Relaxed structures: amorphous Si84Mg16 oxynitride with 49% N

A learned potential made each cell by melting and quenching, and DFT then relaxed it at 0 K.

A cell of the glass, with its volume free (Mg6N30O31Si35), relaxed in r2SCAN+rVV10:
102
Lattice="10.8787 0 0 0 10.8787 0 0 0 10.8787" pbc="T T T"
O 2.811 2.898 0.075
Si 10.521 9.994 0.119
Mg 0.498 6.457 0.356
O 1.143 10.641 0.426
Si 2.613 4.403 0.725
O 8.211 7.65 0.71
O 7.4 10.253 0.938
N 4.343 4.896 1.029
Si 7.038 8.721 1.045
Si 8.623 0.408 1.195
Mg 8.783 5.669 1.465
N 9.47 3.749 1.679
Si 0.79 0.354 1.927
N 10.031 10.498 1.883
O 0.651 1.941 2.011
N 1.422 4.507 1.971
N 7.033 4.757 2.022
O 10.4 6.574 2.009
N 7.902 1.559 2.238
Si 8.003 3.338 2.33
Si 0.053 3.408 2.328
Si 5.427 5.101 2.403
O 6.805 8.587 2.632
O 0.82 8.62 2.923
N 5.03 6.725 3.123
N 1.906 10.851 3.204
Si 10.708 7.38 3.325
O 3.202 2.485 3.601
Si 1.346 5.031 3.623
Si 6.216 7.74 3.843
N 5.288 4.164 3.898
Si 7.822 1.43 4.005
N 0.163 3.847 4.04
Si 1.844 9.301 4.005
Mg 9.875 9.903 4.026
N 7.851 3.174 4.072
N 2.93 5.194 4.127
N 9.456 7.966 4.208
Si 2.707 1.093 4.27
O 0.794 6.444 4.265
Si 3.779 6.64 4.258
O 2.937 8.057 4.273
Si 3.774 3.738 4.517
O 7.235 6.545 4.477
O 6.422 0.792 4.646
O 3.939 0.066 4.672
Si 6.761 4.279 4.702
N 9.058 0.633 4.851
N 5.738 8.89 5.125
Si 8.687 6.94 5.242
Si 5.389 10.651 5.35
N 1.13 9.517 5.528
Si 10.242 4.061 5.554
O 9.458 5.536 5.648
N 1.779 1.47 5.678
O 4.466 6.627 5.814
N 3.566 3.451 6.141
N 6.822 4.567 6.322
Si 9.387 1.19 6.409
N 9.223 2.919 6.391
Mg 1.894 7.725 6.428
Si 1.228 0.052 6.483
O 0.712 4.072 6.548
O 8.223 7.859 6.48
Si 5.033 8.033 6.454
Si 2.048 2.921 6.688
O 3.6 8.753 6.872
N 5.097 0.093 7.087
O 10.677 0.47 7.095
Si 7.776 3.471 7.191
Mg 5.036 4.193 7.234
O 8.365 0.921 7.665
O 6.407 2.569 7.686
O 2.101 6.343 7.826
Si 3.733 10.131 7.813
O 2.235 10.688 7.769
N 5.893 8.078 7.919
Si 7.598 8.121 7.925
Si 5.7 1.219 8.295
N 1.906 2.828 8.365
O 8.423 4.096 8.555
O 8.188 9.455 8.615
Mg 0.655 4.421 8.705
N 8.177 6.975 8.945
Si 8.217 0.122 9.077
O 4.351 1.675 9.077
N 4.108 4.399 9.086
Si 2.964 5.858 9.094
O 4.089 9.541 9.283
O 6.68 0.579 9.426
Si 3.236 2.846 9.365
Si 8.168 5.372 9.506
Si 5.039 8.225 9.479
N 4.277 6.759 9.739
O 6.632 5.138 10.119
Si 9.214 7.421 10.241
Si 5.029 5.27 10.326
N 1.89 5.359 10.318
N 9.298 0.303 10.409
N 9.585 5.706 10.421
N 10.538 8.422 10.413
O 5.905 8.441 10.822

A cell of the glass, with its volume free (Mg7N30O32Si35), relaxed in r2SCAN+rVV10:
104
Lattice="10.8381 0 0 0 10.8381 0 0 0 10.8381" pbc="T T T"
N 9.246 2.475 0.004
Si 10.315 3.779 0.048
Mg 9.13 6.87 0.033
N 3.982 2.611 0.117
O 6.388 2.921 0.095
N 1.026 9.195 0.171
O 9.618 10.561 0.775
N 0.872 3.69 0.898
N 2.035 0.995 1.135
N 3.54 9.505 1.095
Si 9.385 1.237 1.235
O 5.298 0.67 1.342
Si 10.543 9.294 1.259
Si 5.203 2.345 1.426
Si 5.227 9.815 1.387
Si 1.986 10.095 1.35
N 9.799 7.839 1.615
Si 1.227 2.295 1.875
O 7.943 1.22 1.967
O 4.749 3.918 2.026
Mg 1.791 4.945 2.162
N 10.529 1.774 2.46
O 5.224 6.556 2.577
N 0.768 9.817 2.586
N 5.79 9.152 2.787
O 2.106 3.126 3.028
N 8.464 3.63 3.094
Si 4.726 5.126 3.096
O 1.058 6.627 3.102
Si 10.347 7.287 3.071
Si 7.557 2.21 3.186
N 5.933 2.075 3.362
O 3.1 5.411 3.555
O 9.27 6.221 3.628
Si 9.83 2.631 3.747
Si 5.263 7.819 3.684
Mg 5.967 10.705 4.046
Si 8.897 4.797 4.29
Si 2.296 6.712 4.335
N 3.559 7.838 4.331
O 10.252 8.42 4.269
Si 0.411 9.76 4.281
O 8.63 1.601 4.464
N 5.574 4.673 4.458
O 1.412 1.571 4.701
Si 2.461 2.831 4.671
Si 5.417 2.998 4.782
N 10.284 3.888 4.759
N 6.267 7.371 5.079
O 1.779 9.596 5.08
N 7.612 9.974 5.13
N 3.942 2.437 5.184
Mg 8.358 8.089 5.212
Si 3.34 9.208 5.406
N 4.53 10.313 5.363
N 10.435 10.809 5.418
O 7.946 5.211 5.514
Si 8.723 0.217 5.624
Si 6.353 5.74 5.565
O 1.835 3.971 5.662
O 1.313 6.757 5.658
O 6.484 2.719 6.017
Si 0.756 1.054 6.086
Si 0.311 3.897 6.28
Mg 6.02 9.336 6.415
Mg 4.409 1.107 6.761
O 0.082 2.341 6.827
O 2.107 0.719 7.009
Si 0.177 6.732 7.006
N 9.476 7.551 6.971
O 3.273 8.609 6.955
O 8.521 0.718 7.174
N 5.991 5.173 7.153
N 10.641 5.103 7.284
Si 6.339 3.459 7.518
O 5.882 0.148 7.596
O 3.432 6.081 7.854
Si 2.782 7.554 8.06
Si 7.355 0.119 8.183
N 5.008 2.74 8.282
Mg 8.798 5.172 8.348
Si 4.994 5.899 8.314
N 1.102 7.532 8.268
N 7.52 9.252 8.349
Si 8.757 8.069 8.399
O 5.41 7.488 8.458
Si 1.905 0.435 8.598
N 7.71 3.469 8.555
O 0.685 10.223 8.587
O 1.7 1.86 9.404
N 7.784 7.004 9.419
Si 6.539 8.223 9.408
Si 0.623 8.788 9.382
O 3.158 8.162 9.53
N 3.277 0.025 9.554
O 7.535 0.885 9.616
O 9.882 8.413 9.594
O 5.016 5.037 9.727
Si 4.974 3.381 9.8
Si 7.743 2.47 9.89
Si 3.9 9.389 10.243
O 9.784 5.121 10.261
Si 2.869 1.449 10.528
N 5.604 9.145 10.568

A cell of the glass, with its volume free (Mg6N28O30Si33), relaxed in r2SCAN+rVV10:
97
Lattice="10.3129 0 0 0 10.3129 0 0 0 10.3129" pbc="T T T"
Si 9.918 9.121 -0.001
Si 3.41 4.588 0.136
O 0.752 7.82 0.187
N 7.297 3.406 0.383
O 5.002 4.681 0.415
O 0.732 1.495 0.668
N 2.768 3.175 0.762
O 2.786 5.85 0.933
Si 3.18 9 1.284
N 4.811 9.448 1.283
Mg 1.054 6.63 1.642
N 9.802 9.828 1.641
Mg 6.468 7.871 1.735
N 5.305 1.96 1.782
O 2.302 10.228 1.758
Si 0.831 0.538 1.915
Si 6.833 2.776 1.919
N 7.131 9.776 2.057
Si 3.882 2.961 2.176
O 9.657 6.657 2.216
O 2.742 7.78 2.239
Si 5.671 0.289 2.27
O 7.218 6.122 2.531
Si 3.424 6.161 2.482
O 4.961 6.804 2.556
Si 8.48 0.162 2.733
N 8.179 1.909 2.665
N 4.247 4.589 2.959
Si 5.841 5.422 3.233
O 1.953 5.823 3.33
Si 8.713 6.049 3.286
O 0.819 1.217 3.409
N 6.661 3.81 3.356
O 3.193 2.314 3.488
O 5.431 0.403 3.883
Si 8.145 3.121 3.922
N 9.213 4.482 3.991
Si 2.158 1.42 4.334
N 0.772 8.284 4.453
N 8.81 10.085 4.484
Si 1.516 6.709 4.63
N 8.427 7.222 4.584
N 2.95 10.243 4.593
N 5.757 6.2 4.991
Si 9.452 8.54 4.994
Si 4.561 0.083 5.198
Mg 4.584 4.127 5.159
N 2.983 7.39 5.229
Si 2.154 8.93 5.247
O 8.199 2.267 5.343
O 0.496 5.939 5.571
O 1.955 2.215 5.723
Si 9.699 4.728 5.659
Si 7.331 6.594 5.743
O 5.062 8.911 5.682
Si 4.614 7.344 5.753
Si 8.709 0.809 5.9
O 4.615 1.213 6.343
N 8.146 5.197 6.295
O 5.969 3.567 6.433
O 3.219 4.745 6.463
N 9.535 8.693 6.735
N 10.179 0.969 6.773
N 0.043 3.767 6.808
O 1.88 9.348 6.803
Si 0.881 2.369 7.015
O 7.586 0.443 7.204
N 7.131 7.498 7.24
Mg 6.122 1.815 7.349
Si 7.151 4.293 7.285
N 4.521 6.909 7.445
Si 0.405 9.792 7.364
Si 3.17 5.879 7.629
Mg 3.592 2.842 7.679
Si 8.693 7.803 7.969
O 7.893 3.106 8.16
O 1.917 6.859 8.192
Si 5.989 6.786 8.325
N 1.826 2.28 8.436
Mg 0.027 4.961 8.439
N 6.455 5.183 8.595
O 9.435 6.567 8.583
Si 7.621 0.002 8.87
O 5.208 2.757 8.873
O 3.169 4.81 8.883
N 0.708 9.554 9
O 5.964 10.149 9.1
Si 1.784 8.2 9.183
N 8.456 8.907 9.343
O 8.383 1.192 9.666
Si 8.609 2.854 9.694
Si 6.007 3.922 9.685
O 5.824 7.634 9.769
N 10.126 3.559 9.875
N 3.28 8.695 9.855
Si 4.984 9.077 9.905
Si 1.283 2.638 10.007

A cell of the glass, with its volume free (Mg6N30O31Si35), relaxed in r2SCAN+rVV10:
102
Lattice="10.3852 0 0 0 10.3852 0 0 0 10.3852" pbc="T T T"
Si 9.554 5.622 0.019
Si 10.039 3.315 0.124
O 6.583 2.951 0.177
N 7.979 6.355 0.208
O 3.832 2.437 0.496
Si 2.214 1.928 0.553
O 1.726 8.524 0.809
N 9.201 1.974 0.983
N 6.861 8.345 1.029
Si 1.489 6.921 1.127
N 10.128 4.587 1.235
N 3.113 6.295 1.16
Si 7.515 2.2 1.272
Si 5.905 9.766 1.268
N 1.375 0.729 1.525
N 6.827 0.729 1.764
Si 7.259 6.815 1.837
Si 1.374 9.493 2.022
Si 10.15 0.963 2.09
O 5.792 5.601 2.084
O 1.972 2.961 2.197
O 4.658 9.709 2.308
O 10.02 9.65 2.26
Si 4.081 6.146 2.492
N 0.466 6.825 2.537
Si 9.949 5.383 2.673
N 8.233 5.611 2.704
N 7.236 2.95 2.89
Si 6.977 4.615 3.209
Si 6.964 1.286 3.379
O 7.231 7.728 3.445
N 2.176 8.926 3.406
N 4.607 7.4 3.519
Mg 9.389 8.172 3.512
Si 3.851 8.925 3.471
Si 1.614 2.193 3.553
O 3.079 5.402 3.621
N 0.056 1.452 3.801
O 4.389 3.234 3.797
O 2.839 1.105 3.908
O 0.104 4.476 3.879
O 8.138 0.402 4.026
O 5.642 1.044 4.2
Si 4.237 1.732 4.443
Si 6.04 7.096 4.42
Mg 1.554 7.067 4.5
N 6.342 5.364 4.612
Si 3.463 4.245 4.675
O 4.168 9.634 4.945
Si 9.475 0.509 5.008
O 9.865 6.863 5.046
N 1.953 3.203 5.063
N 10.162 9.374 5.293
Mg 1.869 9.884 5.349
Si 0.515 4.239 5.4
O 1.534 5.459 6.016
N 5.814 7.803 5.965
N 4.059 1.99 6.101
N 4.224 4.852 6.099
O 2.399 8.116 6.112
Si 6.024 4.716 6.181
Si 9.679 7.998 6.168
N 6.627 3.068 6.316
N 9.568 3.821 6.286
Si 5.029 9.292 6.271
N 8.802 1.112 6.437
O 5.992 0.241 6.641
Si 2.466 2.342 6.664
Si 8.355 2.74 6.708
O 8.167 8.173 6.713
N 1.62 0.95 6.916
Si 5.527 1.858 6.91
Si 2.849 5.226 7.111
Si 6.892 7.281 7.205
N 7.019 5.587 7.319
Mg 9.288 5.343 7.508
O 10.216 7.153 7.555
O 2.44 3.683 7.653
Si 2.837 8.155 7.697
N 4.292 9.251 7.796
Si 8.582 0.772 8.156
N 3.055 6.507 8.156
O 8.104 2.359 8.33
Si 1.302 0.307 8.466
N 1.473 8.953 8.49
N 5.211 1.654 8.567
O 6.596 7.809 8.724
Si 5.514 10.314 8.693
O 10.044 0.501 8.811
O 7.293 10.304 8.776
Si 0.229 7.919 9.004
O 5.038 4.309 9.307
N 9.255 4.349 9.312
Mg 7.119 4.557 9.271
O 9.145 8.519 9.499
O 2.331 0.891 9.571
Si 5.023 2.769 9.839
Mg 3.794 5.701 9.795
Si 7.682 7.944 9.947
O 1.147 2.899 10.135
N 0.522 6.628 10.076
O 5.183 9.992 10.238

A cell of the glass, with its volume free (Mg7N28O29Si32), relaxed in r2SCAN+rVV10:
96
Lattice="10.4009 0 0 0 10.4009 0 0 0 10.4009" pbc="T T T"
N 4.841 0.433 0.14
O 3.443 5.738 0.141
O 0.435 5.868 0.086
N 6.742 8.894 0.105
Si 7.64 7.544 0.641
O 9.589 1.425 0.731
N 4.045 8.084 0.721
N 0.821 9.658 0.767
N 4.477 3.405 0.904
O 9.143 8.095 0.934
Si 5.23 9.326 0.899
Si 4.754 1.799 1.291
Si 0.388 5.503 1.628
Si 0.079 0.48 1.748
O 1.004 4.026 1.652
Mg 4.752 6.313 1.729
Mg 2.174 8.485 1.792
O 9.304 5.675 2.227
N 6.92 7.078 2.183
N 6.099 1.794 2.389
O 1.478 6.475 2.424
N 3.797 1.049 2.573
N 1.134 1.523 2.588
Mg 7.875 2.654 2.582
N 5.569 9.459 2.575
O 6.942 4.47 2.781
O 9.371 10.348 2.867
Si 0.7 3.134 2.985
Si 7.851 5.764 2.961
Mg 5.09 3.748 3.123
O 3.845 5.39 3.147
Si 5.297 0.6 3.321
Si 2.371 0.66 3.341
O 9.56 3.129 3.306
Si 6.471 8.323 3.438
N 2.065 9.434 3.584
Si 2.348 5.709 3.684
N 1.515 4.248 4.183
Si 9.05 9.703 4.33
O 5.331 7.543 4.373
O 7.593 2.169 4.505
O 8.058 6.305 4.471
N 7.466 9.152 4.518
N 10.099 8.355 4.693
O 2.457 1.375 4.821
N 2.469 7.043 4.803
Si 1.439 8.547 4.872
N 5.233 0.7 5.134
N 4.904 3.21 5.144
Si 6.209 2.182 5.444
Si 9.185 7.033 5.42
Si 4.081 7.211 5.355
O 9.393 0.532 5.531
Si 3.789 1.985 5.607
O 10.335 5.902 5.594
Si 8.7 2.073 5.741
Si 0.639 4.449 5.653
N 9.903 3.202 6.061
Mg 6.07 9.426 6.109
O 4.456 5.948 6.252
O 4.143 8.504 6.412
N 1.51 9.252 6.54
Mg 1.227 1.099 6.603
N 7.308 2.194 6.826
O 8.628 7.607 6.808
N 2.964 2.107 7.043
N 1.363 4.329 7.239
O 6.692 5.448 7.449
Mg 9.991 8.825 7.388
Si 2.885 8.885 7.46
Si 5.086 5.607 7.689
Si 10.282 3.542 7.778
Si 2.737 3.517 7.885
O 6.129 9.888 8.165
O 3.496 10.14 8.277
O 5.228 1.912 8.382
N 10.234 1.98 8.392
N 4.154 4.408 8.385
N 9.345 4.877 8.373
Si 6.8 2.34 8.462
O 2.689 7.718 8.61
Si 7.667 5.112 8.697
O 5.081 6.854 8.795
Si 4.811 0.434 8.85
O 10.376 7.699 9.033
N 9.142 9.846 9.163
O 7.02 3.741 9.258
Si 7.374 9.973 9.338
Si 9.725 6.204 9.381
Si 9.301 1.212 9.526
N 7.568 1.262 9.493
O 2.338 3.314 9.507
Si 3.764 7.156 9.713
N 8.026 6.331 9.874
Si 3.654 4.125 10.059
Si 10.089 8.856 10.248
